Relaxed point defects in KAlZr2Ir2As2Pt2 (R-3m)

Each is one defect in a periodic cell, named by the atoms that it adds and removes. Nearby atoms may have rearranged, and its site needn't be the most stable one. Unless it was free, the lattice is the bulk crystal's, which may come from another functional.

One interstitial He atom (Al3As6HeIr6K3Pt6Zr6), relaxed in r2SCAN with the lattice free:
31
Lattice="0 7.4885 -0.003 -6.5041 18.7212 -0.0072 -0.0005 -9.9894 12.2928" pbc="T T T"
K -2.215 11.206 0.01
K -4.233 14.95 0.008
K -6.476 18.822 0.008
He -6.48 23.722 0.127
Pt -2.138 6.256 2.557
Pt -4.31 17.488 2.553
Pt -6.476 21.236 2.552
As -2.141 8.757 2.714
As -4.307 12.501 2.713
As -6.476 23.734 2.81
Zr -2.148 3.756 4.124
Zr -4.299 14.989 4.119
Zr -6.476 18.752 4.118
Ir -2.139 8.747 5.389
Ir -4.308 12.491 5.387
Ir -6.476 16.234 5.404
Al -2.138 6.254 6.157
Al -4.309 9.998 6.156
Al -6.476 13.745 6.168
Ir -2.142 3.763 6.918
Ir -4.304 7.507 6.916
Ir -6.476 18.74 6.911
Zr -2.143 1.256 8.189
Zr -4.304 12.489 8.185
Zr -6.475 16.24 8.196
As -2.142 3.753 9.587
As -4.305 7.498 9.585
As -6.475 11.24 9.585
Pt -6.475 13.74 9.67
Pt -2.139 -1.236 9.77
Pt -4.307 9.997 9.766
